Relaxed structures from a DFT study of the Si vacancy at the C core of the basal 90° Shockley partial in SiC (P63mc)

They can include metastable forms and reference structures, such as a clean host or a free molecule. Learned potentials proposed many of the starting structures, and made any amorphous part.

The defect in the dipole's cell (C448Si447, charge +2), relaxed in r2SCAN:
895
Lattice="19.5527 -20.1928 -1.5565 17.7566 20.1928 1.5522 0 0 12.3107" pbc="T T T"
C 5.533 -2.892 -0.052
Si 8.971 -2.367 -0.145
C 17.581 -17.965 -0.027
Si 19.366 -17.34 -0.026
C 19.452 -15.448 -0.022
Si 15.935 -14.797 -0.018
Si 21.235 -14.817 -0.023
C 15.968 -12.906 -0.016
C 21.28 -12.918 -0.02
Si 14.203 -12.28 -0.015
Si 19.507 -12.285 -0.018
Si 24.847 -12.304 -0.025
C 14.204 -10.405 -0.014
C 19.518 -10.394 -0.015
C 24.863 -10.397 -0.018
Si 12.43 -9.802 -0.011
Si 17.74 -9.766 -0.014
Si 23.08 -9.752 -0.016
Si 28.43 -9.761 -0.018
C 12.415 -7.927 -0.01
C 17.717 -7.872 -0.011
C 23.073 -7.843 -0.012
C 28.442 -7.833 -0.012
Si 8.886 -7.371 -0.026
Si 14.175 -7.289 -0.009
Si 19.488 -7.239 -0.011
Si 24.856 -7.196 -0.011
Si 30.235 -7.206 -0.02
C 8.9 -5.515 -0.043
C 14.131 -5.407 -0.001
C 19.431 -5.349 -0.008
C 24.827 -5.285 -0.006
C 30.264 -5.29 -0.025
Si 10.648 -4.888 -0.006
Si 5.418 -4.797 -0.031
Si 15.877 -4.75 -0.002
Si 21.197 -4.704 -0.01
Si 32.086 -4.69 -0.018
Si 26.618 -4.618 0.028
C 10.641 -3.037 0.006
C 15.766 -2.858 0.006
C 21.075 -2.809 -0.012
C 32.171 -2.784 -0.025
Si 13.99 -2.255 0.016
Si 3.818 -2.227 -0.018
Si 19.255 -2.197 -0.006
Si 24.635 -2.114 0.01
Si 30.378 -2.109 -0.035
C 13.749 -0.372 0.029
C 4.127 -0.335 0.019
C 19.032 -0.312 -0.004
C 36.033 -0.301 -0.025
C 26.561 -2.684 0.088
Si 11.966 0.229 0.073
Si 5.988 0.278 0.102
Si 27.164 0.536 0.368
Si 9.388 0.24 1.287
C 8.071 -3.024 1.373
Si 25.069 0.534 1.402
C 8.961 2.1 1.428
C 20.23 -17.978 1.515
Si 22.027 -17.354 1.516
C 22.114 -15.461 1.516
C 16.804 -15.434 1.519
Si 18.58 -14.808 1.518
Si 23.907 -14.836 1.512
C 13.322 -12.885 1.524
C 18.621 -12.912 1.52
C 23.949 -12.932 1.515
Si 16.853 -12.283 1.522
Si 22.172 -12.288 1.519
C 11.546 -10.416 1.526
C 16.858 -10.399 1.524
C 22.187 -10.391 1.523
C 27.536 -10.411 1.52
Si 9.772 -9.816 1.524
Si 15.084 -9.781 1.526
Si 20.405 -9.759 1.524
Si 25.757 -9.751 1.522
C 9.767 -7.947 1.515
C 15.062 -7.895 1.527
C 20.388 -7.859 1.528
C 25.76 -7.831 1.527
Si 11.532 -7.333 1.528
Si 16.825 -7.258 1.529
Si 22.165 -7.223 1.527
Si 27.548 -7.187 1.532
C 11.509 -5.463 1.533
C 6.259 -5.446 1.508
C 16.77 -5.371 1.534
C 22.114 -5.328 1.53
C 27.557 -5.268 1.543
Si 8.029 -4.88 1.469
Si 13.246 -4.792 1.536
Si 18.525 -4.725 1.533
Si 23.889 -4.674 1.531
Si 29.387 -4.656 1.528
C 2.913 -2.86 1.514
C 13.16 -2.898 1.549
C 18.402 -2.832 1.536
C 23.767 -2.78 1.533
C 29.457 -2.759 1.528
Si 6.373 -2.348 1.518
Si 11.397 -2.315 1.544
Si 16.604 -2.217 1.546
Si 21.929 -2.173 1.532
Si 33.126 -2.174 1.517
C 1.371 -0.312 1.519
C 21.674 -0.291 1.53
C 33.371 -0.281 1.489
Si 3.173 0.313 1.529
Si 19.873 0.329 1.541
Si 35.172 0.337 1.507
Si 29.927 0.393 1.518
C 3.35 2.2 1.529
C 19.709 2.221 1.543
C 24.902 2.387 1.549
Si 5.159 2.816 1.535
Si 10.753 2.77 1.53
Si 16.143 2.822 1.55
Si 21.457 2.865 1.539
Si 31.855 2.891 1.536
C 5.239 4.705 1.526
C 10.679 4.659 1.537
C 16.056 4.711 1.544
C 21.385 4.751 1.543
C 31.918 4.778 1.537
Si 7.043 5.31 1.511
Si 12.464 5.318 1.543
Si 17.829 5.356 1.542
Si 23.138 5.404 1.548
Si 28.42 5.454 1.544
C 7.073 7.225 1.523
C 12.437 7.223 1.541
C 17.791 7.252 1.54
C 23.112 7.286 1.544
C 28.42 7.321 1.54
Si 10.65 7.853 1.538
Si 16.007 7.871 1.541
Si 21.335 7.888 1.541
Si 26.646 7.912 1.546
C 10.654 9.768 1.539
C 16.004 9.765 1.54
C 21.326 9.77 1.538
C 26.641 9.778 1.537
Si 14.227 10.401 1.54
Si 19.556 10.4 1.539
Si 24.864 10.381 1.538
C 14.254 12.308 1.541
C 19.577 12.294 1.538
C 24.866 12.255 1.531
Si 16.043 12.931 1.54
Si 21.349 12.906 1.536
C 16.106 14.827 1.54
C 21.403 14.796 1.531
Si 17.901 15.455 1.537
C 18.027 17.353 1.534
Si 16.27 17.997 1.537
Si 27.661 -2.093 1.603
C 11.122 -0.425 1.588
C 16.365 -0.332 1.56
Si 14.549 0.285 1.587
C 14.367 2.175 1.558
C 30.08 2.287 1.552
Si 26.655 2.989 1.599
C 26.658 4.847 1.57
C 6.751 -0.511 1.727
C 28.156 -0.24 1.731
C 8.252 -0.533 2.475
Si 8.806 -2.36 2.917
Si 8.881 -7.347 3.046
C 8.88 -5.481 3.023
Si 24.676 -2.118 3.042
C 24.397 -0.236 2.999
C 30.825 -0.25 3.008
Si 22.54 0.361 3.048
Si 32.57 0.359 3.043
C 6.054 2.143 3.046
Si 7.915 2.741 2.988
C 7.944 4.647 3.029
C 17.577 -17.965 3.055
Si 19.364 -17.34 3.056
C 19.451 -15.448 3.057
Si 15.946 -14.784 3.059
Si 21.235 -14.818 3.056
C 15.974 -12.899 3.062
C 21.28 -12.918 3.058
Si 14.205 -12.282 3.064
Si 19.507 -12.286 3.06
Si 24.849 -12.305 3.055
C 14.205 -10.407 3.065
C 19.518 -10.394 3.063
C 24.864 -10.397 3.06
Si 12.431 -9.802 3.063
Si 17.74 -9.767 3.064
Si 23.081 -9.752 3.062
Si 28.429 -9.762 3.064
C 12.418 -7.93 3.059
C 17.717 -7.874 3.068
C 23.074 -7.843 3.065
C 28.441 -7.833 3.072
Si 14.175 -7.29 3.064
Si 19.487 -7.24 3.067
Si 24.857 -7.197 3.066
Si 30.235 -7.207 3.073
C 14.131 -5.409 3.067
C 19.429 -5.35 3.071
C 24.829 -5.288 3.067
C 30.266 -5.29 3.08
Si 5.407 -4.814 3.056
Si 10.62 -4.839 3.054
Si 15.874 -4.748 3.073
Si 21.195 -4.706 3.069
Si 32.093 -4.697 3.068
Si 26.621 -4.62 3.072
C 5.5 -2.933 3.057
C 10.569 -2.94 3.063
C 15.76 -2.853 3.081
C 21.069 -2.814 3.071
C 32.192 -2.802 3.07
C 26.568 -2.687 3.075
Si 13.975 -2.251 3.091
Si 3.787 -2.239 3.061
Si 19.252 -2.198 3.076
Si 30.417 -2.113 3.064
C 13.665 -0.37 3.143
C 3.969 -0.341 3.076
C 19.02 -0.314 3.076
C 36.015 -0.301 3.057
Si 0.512 0.325 3.068
Si 5.744 0.257 3.104
Si 17.219 0.311 3.093
C 11.643 2.117 3.098
C 17.051 2.203 3.088
C 22.342 2.248 3.08
C 32.711 2.254 3.068
C 27.522 2.376 3.145
Si 13.442 2.784 3.098
Si 18.811 2.843 3.081
Si 24.061 2.929 3.099
Si 34.484 2.869 3.066
Si 29.273 2.996 3.088
C 13.365 4.678 3.084
C 18.728 4.731 3.081
C 24.021 4.803 3.098
C 29.295 4.849 3.078
Si 9.751 5.284 3.071
Si 15.148 5.336 3.084
Si 20.49 5.374 3.081
Si 25.775 5.443 3.104
Si 31.066 5.432 3.076
C 9.752 7.206 3.076
C 15.115 7.237 3.081
C 20.456 7.265 3.08
C 25.763 7.312 3.088
Si 7.973 7.865 3.069
Si 13.328 7.861 3.082
Si 18.676 7.879 3.079
Si 23.988 7.903 3.083
Si 29.306 7.911 3.08
C 13.329 9.765 3.081
C 18.669 9.768 3.078
C 23.98 9.773 3.077
Si 11.55 10.418 3.08
Si 16.896 10.4 3.079
Si 22.207 10.392 3.077
C 11.569 12.341 3.082
C 16.922 12.3 3.079
C 22.217 12.277 3.074
Si 18.701 12.922 3.077
Si 23.987 12.869 3.069
Si 13.368 12.951 3.079
C 18.764 14.814 3.075
C 13.419 14.851 3.079
Si 20.545 15.435 3.072
Si 15.229 15.468 3.078
C 15.343 17.367 3.076
Si 18.927 17.984 3.073
Si 11.799 0.223 3.195
Si 27.873 0.562 3.439
Si 8.293 0.221 4.262
Si 8.014 -4.873 4.548
C 8.047 -3.011 4.5
Si 29.971 0.537 4.466
C 8.769 2.079 4.509
C 20.233 -17.976 4.595
Si 22.03 -17.352 4.595
C 22.116 -15.46 4.594
C 16.802 -15.435 4.598
Si 18.579 -14.808 4.598
Si 23.911 -14.838 4.589
C 13.318 -12.891 4.602
C 18.62 -12.912 4.599
C 23.95 -12.934 4.593
Si 16.853 -12.283 4.601
Si 22.173 -12.29 4.597
C 11.546 -10.413 4.6
C 16.857 -10.398 4.604
C 22.188 -10.392 4.6
C 27.535 -10.416 4.6
Si 9.771 -9.814 4.597
Si 15.083 -9.779 4.603
Si 20.406 -9.758 4.602
Si 25.758 -9.753 4.601
C 9.764 -7.944 4.584
C 15.061 -7.893 4.604
C 20.39 -7.858 4.605
C 25.759 -7.831 4.605
Si 11.531 -7.334 4.588
Si 16.823 -7.257 4.606
Si 22.168 -7.22 4.605
Si 27.543 -7.178 4.611
C 6.256 -5.456 4.591
C 11.509 -5.466 4.582
C 16.766 -5.37 4.611
C 22.121 -5.323 4.607
C 27.535 -5.245 4.622
Si 13.25 -4.803 4.605
Si 18.522 -4.725 4.611
Si 23.9 -4.667 4.605
Si 29.341 -4.605 4.605
C 2.91 -2.858 4.609
C 13.173 -2.92 4.616
C 18.396 -2.832 4.615
C 23.801 -2.765 4.597
C 29.34 -2.631 4.6
Si 11.416 -2.367 4.625
Si 6.37 -2.286 4.588
Si 16.597 -2.217 4.622
Si 21.94 -2.171 4.602
Si 33.137 -2.175 4.601
C 6.561 -0.391 4.63
C 1.362 -0.313 4.619
C 16.361 -0.332 4.635
C 21.676 -0.291 4.58
C 33.373 -0.283 4.598
Si 3.163 0.309 4.632
Si 19.874 0.329 4.604
Si 35.171 0.337 4.606
Si 25.11 0.387 4.597
C 3.356 2.197 4.611
C 14.369 2.175 4.635
C 19.705 2.221 4.618
C 24.949 2.286 4.63
C 30.138 2.389 4.616
Si 10.66 2.686 4.609
Si 5.174 2.806 4.602
Si 16.143 2.822 4.627
Si 21.451 2.866 4.617
Si 31.889 2.934 4.61
C 10.64 4.614 4.615
C 5.244 4.7 4.603
C 16.056 4.71 4.622
C 21.382 4.753 4.62
C 26.655 4.833 4.646
C 31.937 4.807 4.613
Si 7.05 5.303 4.591
Si 12.441 5.294 4.62
Si 17.829 5.356 4.62
Si 23.131 5.416 4.625
Si 28.42 5.443 4.627
C 7.075 7.222 4.606
C 12.428 7.211 4.618
C 17.791 7.252 4.619
C 23.108 7.293 4.622
C 28.42 7.313 4.62
Si 10.647 7.854 4.616
Si 16.007 7.87 4.62
Si 21.332 7.891 4.619
Si 26.646 7.91 4.624
C 10.654 9.769 4.618
C 16.004 9.765 4.619
C 21.324 9.771 4.616
C 26.639 9.775 4.615
Si 14.227 10.403 4.619
Si 19.553 10.398 4.617
Si 24.865 10.383 4.614
C 14.253 12.31 4.619
C 19.572 12.291 4.616
C 24.865 12.26 4.608
Si 16.042 12.932 4.618
Si 21.344 12.901 4.613
C 16.104 14.827 4.617
C 21.393 14.786 4.611
Si 17.899 15.455 4.616
C 18.023 17.354 4.616
Si 16.265 17.996 4.616
Si 27.377 -2.064 4.67
Si 14.544 0.285 4.66
Si 26.662 2.971 4.672
C 10.974 -0.539 4.833
C 26.887 -0.232 4.794
C 9.43 -0.571 5.452
Si 8.991 -2.393 5.943
C 17.581 -17.964 6.132
Si 19.368 -17.338 6.134
C 19.452 -15.447 6.135
Si 15.935 -14.797 6.137
Si 21.237 -14.818 6.134
C 15.967 -12.906 6.138
C 21.28 -12.918 6.136
Si 14.203 -12.28 6.139
Si 19.508 -12.285 6.137
Si 24.851 -12.311 6.135
C 14.203 -10.405 6.141
C 19.518 -10.394 6.14
C 24.865 -10.401 6.139
Si 12.43 -9.802 6.137
Si 17.74 -9.766 6.142
Si 23.082 -9.754 6.14
Si 28.43 -9.763 6.139
C 12.413 -7.927 6.132
C 17.717 -7.872 6.145
C 23.074 -7.844 6.143
C 28.442 -7.835 6.144
Si 8.881 -7.362 6.117
Si 14.173 -7.29 6.142
Si 19.487 -7.239 6.145
Si 24.857 -7.197 6.144
Si 30.235 -7.207 6.136
C 8.892 -5.498 6.089
C 14.128 -5.409 6.147
C 19.43 -5.349 6.148
C 24.827 -5.285 6.15
C 30.264 -5.29 6.13
Si 10.653 -4.903 6.13
Si 5.416 -4.791 6.126
Si 15.872 -4.749 6.15
Si 21.197 -4.704 6.146
Si 32.086 -4.69 6.138
C 10.652 -3.071 6.141
C 5.53 -2.898 6.141
C 21.074 -2.809 6.144
C 32.171 -2.784 6.131
Si 30.379 -2.109 6.121
C 24.223 -0.26 6.101
C 36.03 -0.302 6.143
C 30.648 -0.217 6.073
Si 22.478 0.352 6.128
Si 32.502 0.369 6.117
C 6.062 2.162 6.146
C 32.699 2.255 6.148
Si 7.903 2.729 6.089
Si 34.48 2.867 6.148
C 7.947 4.637 6.131
Si 9.748 5.278 6.149
Si 23.986 12.866 6.147
Si 26.618 -4.618 6.183
C 15.754 -2.856 6.16
C 26.561 -2.684 6.243
Si 13.97 -2.255 6.166
Si 3.809 -2.225 6.151
Si 19.253 -2.196 6.151
Si 24.635 -2.115 6.165
C 13.695 -0.372 6.209
C 4.041 -0.331 6.182
C 19.031 -0.311 6.154
Si 0.516 0.326 6.158
Si 5.874 0.278 6.186
Si 17.215 0.311 6.171
C 11.641 2.104 6.163
C 17.048 2.202 6.167
C 22.334 2.248 6.151
C 27.508 2.353 6.224
Si 13.435 2.784 6.164
Si 18.811 2.841 6.16
Si 24.056 2.934 6.152
Si 29.263 2.944 6.17
C 13.36 4.676 6.16
C 18.727 4.729 6.16
C 24.019 4.804 6.156
C 29.288 4.818 6.164
Si 15.145 5.334 6.159
Si 20.49 5.373 6.159
Si 25.775 5.441 6.178
Si 31.059 5.421 6.154
C 9.752 7.201 6.154
C 15.113 7.235 6.158
C 20.456 7.264 6.159
C 25.763 7.311 6.165
Si 7.974 7.859 6.151
Si 13.326 7.855 6.157
Si 18.676 7.879 6.158
Si 23.988 7.903 6.16
Si 29.306 7.914 6.156
C 13.329 9.76 6.157
C 18.669 9.768 6.157
C 23.98 9.774 6.154
Si 11.552 10.412 6.158
Si 16.895 10.4 6.158
Si 22.207 10.392 6.154
C 11.575 12.329 6.16
C 16.921 12.299 6.157
C 22.216 12.275 6.152
Si 13.371 12.948 6.16
Si 18.701 12.922 6.155
C 13.424 14.847 6.162
C 18.762 14.815 6.156
Si 20.545 15.436 6.153
Si 15.232 15.467 6.159
C 15.35 17.366 6.16
Si 18.924 17.985 6.162
Si 11.868 0.215 6.263
Si 27.164 0.536 6.523
Si 9.044 0.156 7.25
C 8.134 -2.975 7.547
Si 8.031 -4.896 7.594
Si 6.45 -2.254 7.648
C 33.37 -0.281 7.648
Si 25.07 0.535 7.557
C 8.891 2.039 7.602
C 20.235 -17.975 7.675
Si 22.035 -17.352 7.675
C 22.116 -15.461 7.674
C 16.803 -15.432 7.674
Si 18.579 -14.806 7.673
Si 23.911 -14.843 7.669
C 13.322 -12.884 7.679
C 18.62 -12.911 7.675
C 23.949 -12.937 7.673
Si 16.853 -12.282 7.677
Si 22.173 -12.29 7.675
C 11.546 -10.411 7.68
C 16.857 -10.398 7.679
C 22.188 -10.392 7.678
C 27.538 -10.416 7.677
Si 9.77 -9.814 7.677
Si 15.083 -9.78 7.68
Si 20.405 -9.759 7.68
Si 25.759 -9.754 7.678
C 9.764 -7.939 7.666
C 15.059 -7.894 7.682
C 20.388 -7.86 7.683
C 25.761 -7.833 7.682
Si 11.539 -7.352 7.675
Si 16.823 -7.257 7.684
Si 22.165 -7.224 7.682
Si 27.548 -7.188 7.687
C 11.521 -5.49 7.673
C 6.27 -5.433 7.665
C 16.765 -5.37 7.688
C 22.114 -5.329 7.685
C 27.557 -5.269 7.699
Si 13.249 -4.794 7.683
Si 18.522 -4.725 7.687
Si 23.889 -4.674 7.686
Si 29.386 -4.656 7.683
C 2.926 -2.853 7.689
C 13.146 -2.899 7.7
C 18.396 -2.831 7.691
C 23.767 -2.78 7.689
C 29.457 -2.76 7.683
Si 11.372 -2.332 7.677
Si 16.594 -2.216 7.7
Si 21.929 -2.173 7.687
Si 33.125 -2.173 7.675
C 6.897 -0.403 7.661
C 1.386 -0.31 7.702
C 16.352 -0.332 7.716
C 21.676 -0.291 7.684
Si 3.199 0.314 7.71
Si 14.525 0.281 7.744
Si 19.876 0.329 7.696
Si 35.171 0.337 7.67
Si 29.927 0.393 7.673
C 3.355 2.202 7.691
C 14.355 2.171 7.712
C 19.711 2.222 7.697
C 30.08 2.287 7.708
C 24.902 2.387 7.704
Si 10.703 2.723 7.686
Si 5.164 2.815 7.674
Si 16.135 2.819 7.704
Si 21.458 2.866 7.694
Si 31.855 2.892 7.692
C 10.658 4.629 7.691
C 5.243 4.702 7.685
C 16.051 4.708 7.699
C 21.385 4.751 7.699
C 26.658 4.847 7.726
C 31.917 4.779 7.692
Si 7.053 5.288 7.678
Si 12.448 5.3 7.697
Si 17.826 5.355 7.698
Si 23.138 5.404 7.704
Si 28.42 5.455 7.699
C 7.078 7.211 7.69
C 12.431 7.212 7.696
C 17.789 7.251 7.697
C 23.112 7.286 7.7
C 28.42 7.322 7.695
Si 10.647 7.847 7.696
Si 16.004 7.868 7.697
Si 21.335 7.889 7.697
Si 26.646 7.912 7.701
C 10.653 9.764 7.697
C 16.004 9.763 7.697
C 21.327 9.771 7.695
C 26.64 9.779 7.692
Si 14.226 10.4 7.697
Si 19.556 10.4 7.695
Si 24.863 10.383 7.692
C 14.254 12.307 7.699
C 19.577 12.294 7.694
C 24.865 12.258 7.686
Si 16.043 12.931 7.697
Si 21.349 12.907 7.69
C 16.106 14.826 7.698
C 21.403 14.796 7.691
Si 17.901 15.455 7.697
C 18.026 17.353 7.702
Si 16.269 17.996 7.7
Si 27.661 -2.093 7.758
C 10.911 -0.477 7.789
Si 26.656 2.99 7.754
C 28.155 -0.24 7.887
Si 8.931 -2.875 9.142
C 17.576 -17.963 9.21
Si 19.363 -17.336 9.21
C 19.449 -15.445 9.212
Si 15.945 -14.783 9.215
Si 21.233 -14.816 9.211
C 15.974 -12.898 9.217
C 21.278 -12.917 9.213
Si 14.205 -12.282 9.219
Si 19.506 -12.285 9.215
Si 24.85 -12.309 9.21
C 14.205 -10.407 9.22
C 19.517 -10.394 9.218
C 24.865 -10.4 9.216
Si 12.432 -9.805 9.219
Si 17.739 -9.767 9.219
Si 23.082 -9.754 9.217
Si 28.431 -9.762 9.218
C 12.417 -7.933 9.217
C 17.716 -7.873 9.222
C 23.074 -7.844 9.221
C 28.442 -7.834 9.227
Si 8.885 -7.352 9.2
Si 14.174 -7.289 9.22
Si 19.486 -7.24 9.222
Si 24.857 -7.198 9.221
Si 30.235 -7.207 9.227
C 8.896 -5.449 9.184
C 14.127 -5.406 9.224
C 19.428 -5.35 9.225
C 24.829 -5.288 9.222
C 30.265 -5.29 9.235
Si 10.695 -4.92 9.22
Si 5.438 -4.778 9.21
Si 15.872 -4.747 9.228
Si 21.195 -4.706 9.224
Si 32.092 -4.697 9.223
Si 26.621 -4.62 9.228
C 10.677 -3.03 9.242
C 5.58 -2.861 9.207
C 15.75 -2.853 9.236
C 21.068 -2.814 9.225
C 32.189 -2.802 9.226
C 26.568 -2.688 9.23
Si 3.84 -2.218 9.217
Si 13.961 -2.249 9.243
Si 19.252 -2.198 9.229
Si 24.676 -2.118 9.197
Si 30.416 -2.112 9.219
C 4.134 -0.33 9.235
C 19.022 -0.314 9.228
C 36.021 -0.299 9.219
C 24.398 -0.236 9.154
C 30.823 -0.249 9.163
Si 0.523 0.328 9.233
Si 5.996 0.293 9.206
Si 17.222 0.311 9.241
Si 22.541 0.361 9.203
Si 32.567 0.36 9.199
C 11.621 2.094 9.246
C 6.066 2.159 9.198
C 17.052 2.203 9.238
C 22.343 2.248 9.235
C 32.71 2.254 9.224
Si 7.9 2.65 9.159
Si 13.43 2.772 9.249
Si 18.812 2.843 9.234
Si 34.483 2.871 9.222
Si 29.272 2.996 9.243
C 7.96 4.584 9.213
C 13.355 4.666 9.238
C 18.728 4.73 9.235
C 29.295 4.85 9.233
Si 9.748 5.256 9.229
Si 15.142 5.33 9.238
Si 20.49 5.375 9.236
Si 31.065 5.433 9.231
C 9.751 7.187 9.234
C 15.111 7.233 9.237
C 20.455 7.265 9.235
C 25.763 7.313 9.244
Si 7.976 7.858 9.227
Si 13.323 7.852 9.237
Si 18.676 7.88 9.235
Si 23.988 7.904 9.238
Si 29.306 7.913 9.234
C 13.327 9.759 9.237
C 18.671 9.77 9.234
C 23.981 9.776 9.232
Si 11.55 10.415 9.235
Si 16.897 10.401 9.234
Si 22.209 10.395 9.232
C 11.569 12.339 9.237
C 16.924 12.301 9.235
C 22.222 12.283 9.23
Si 18.704 12.925 9.233
Si 23.991 12.873 9.223
Si 13.368 12.95 9.235
C 18.77 14.817 9.234
C 13.418 14.851 9.235
Si 20.553 15.443 9.231
Si 15.228 15.469 9.235
C 15.341 17.367 9.235
Si 18.935 17.987 9.242
C 13.623 -0.374 9.289
Si 11.714 0.202 9.335
C 27.521 2.376 9.3
Si 24.062 2.929 9.254
C 24.021 4.803 9.253
Si 25.775 5.443 9.259
Si 27.872 0.562 9.594
Si 29.97 0.538 10.622
C 20.234 -17.975 10.744
Si 22.031 -17.351 10.745
C 22.115 -15.46 10.746
Si 23.908 -14.84 10.743
C 23.948 -12.935 10.747
C 9.766 -7.942 10.74
C 6.262 -5.454 10.745
C 8.091 -3.041 10.701
C 2.93 -2.847 10.75
C 21.677 -0.291 10.734
C 8.722 1.814 10.709
Si 7.055 5.287 10.745
C 16.801 -15.435 10.753
Si 18.578 -14.807 10.753
C 13.318 -12.891 10.758
C 18.619 -12.912 10.755
Si 16.853 -12.282 10.757
Si 22.172 -12.289 10.751
C 11.547 -10.412 10.758
C 16.857 -10.397 10.759
C 22.188 -10.391 10.756
C 27.536 -10.414 10.753
Si 9.771 -9.816 10.753
Si 15.083 -9.779 10.759
Si 20.406 -9.758 10.757
Si 25.758 -9.752 10.755
C 15.059 -7.892 10.761
C 20.389 -7.858 10.76
C 25.76 -7.83 10.76
Si 11.539 -7.349 10.759
Si 16.823 -7.257 10.761
Si 22.167 -7.22 10.76
Si 27.544 -7.178 10.765
C 11.524 -5.483 10.768
C 16.766 -5.37 10.766
C 22.121 -5.323 10.762
C 27.535 -5.244 10.777
Si 8.019 -4.923 10.758
Si 13.259 -4.801 10.772
Si 18.522 -4.725 10.765
Si 23.9 -4.667 10.76
Si 29.34 -4.605 10.76
C 13.176 -2.911 10.786
C 18.397 -2.832 10.768
C 23.801 -2.765 10.752
C 29.339 -2.631 10.755
Si 11.421 -2.353 10.815
Si 6.462 -2.244 10.754
Si 16.598 -2.217 10.773
Si 21.941 -2.171 10.757
Si 33.135 -2.174 10.755
Si 27.376 -2.064 10.825
C 1.414 -0.31 10.766
C 6.941 -0.268 10.812
C 16.368 -0.333 10.776
C 33.37 -0.282 10.753
Si 3.246 0.312 10.774
Si 14.553 0.283 10.789
Si 19.875 0.329 10.756
Si 35.168 0.339 10.759
Si 25.11 0.387 10.752
C 3.375 2.198 10.769
C 14.374 2.173 10.78
C 19.705 2.221 10.772
C 24.949 2.286 10.785
C 30.137 2.389 10.771
Si 10.685 2.63 10.787
Si 5.189 2.796 10.764
Si 16.146 2.822 10.777
Si 21.451 2.866 10.771
Si 31.888 2.934 10.766
Si 26.662 2.971 10.827
C 10.627 4.573 10.776
C 5.25 4.689 10.763
C 16.057 4.71 10.775
C 21.382 4.753 10.774
C 26.655 4.834 10.801
C 31.937 4.807 10.768
Si 12.439 5.277 10.776
Si 17.83 5.356 10.774
Si 23.132 5.417 10.78
Si 28.42 5.444 10.782
C 7.077 7.211 10.76
C 12.423 7.199 10.775
C 17.791 7.252 10.773
C 23.108 7.294 10.777
C 28.421 7.315 10.776
Si 10.646 7.847 10.77
Si 16.007 7.87 10.773
Si 21.333 7.892 10.774
Si 26.646 7.911 10.779
C 10.654 9.764 10.772
C 16.004 9.765 10.773
C 21.326 9.773 10.771
C 26.64 9.777 10.77
Si 14.227 10.402 10.773
Si 19.557 10.403 10.772
Si 24.866 10.384 10.769
C 14.254 12.31 10.774
C 19.581 12.299 10.771
C 24.87 12.267 10.763
Si 16.043 12.932 10.773
Si 21.355 12.912 10.769
C 16.106 14.828 10.773
C 21.418 14.807 10.767
Si 17.901 15.457 10.772
C 18.025 17.355 10.775
Si 16.267 17.998 10.774
C 26.887 -0.232 10.95
C 10.943 -0.502 10.992
C 8.374 0.337 10.962
C 9.397 -0.488 11.606
C 30.647 -0.217 12.228
C 24.222 -0.26 12.257
Si 0.523 0.327 12.293
Si 17.217 0.311 12.32
Si 22.476 0.351 12.284
Si 32.501 0.37 12.271
C 11.685 2.112 12.32
C 6.087 2.154 12.333
C 17.05 2.202 12.319
C 22.334 2.248 12.306
C 32.698 2.256 12.302
Si 7.91 2.716 12.291
Si 13.463 2.794 12.317
Si 18.812 2.841 12.314
Si 24.056 2.934 12.308
Si 29.263 2.944 12.326
Si 34.479 2.868 12.302
C 7.955 4.622 12.277
C 13.37 4.681 12.316
C 18.728 4.729 12.314
C 24.019 4.804 12.312
C 29.288 4.818 12.319
Si 9.753 5.274 12.305
Si 15.152 5.338 12.313
Si 20.491 5.373 12.314
Si 25.775 5.441 12.333
Si 31.059 5.421 12.31
C 9.752 7.198 12.308
C 15.116 7.238 12.312
C 20.456 7.265 12.313
C 25.763 7.311 12.32
Si 7.974 7.862 12.3
Si 13.327 7.855 12.31
Si 18.677 7.88 12.312
Si 23.988 7.903 12.315
Si 29.306 7.914 12.312
C 13.33 9.76 12.31
C 18.671 9.77 12.31
C 23.981 9.776 12.309
Si 11.553 10.412 12.311
Si 16.897 10.401 12.311
Si 22.207 10.392 12.309
C 11.575 12.329 12.314
C 16.924 12.301 12.311
C 22.219 12.277 12.307
Si 13.371 12.948 12.314
Si 18.705 12.925 12.31
Si 23.987 12.861 12.305
C 13.424 14.847 12.316
C 18.77 14.818 12.308
Si 20.554 15.445 12.305
Si 15.231 15.468 12.313
C 15.347 17.366 12.313
Si 18.94 17.988 12.309
C 27.508 2.353 12.379
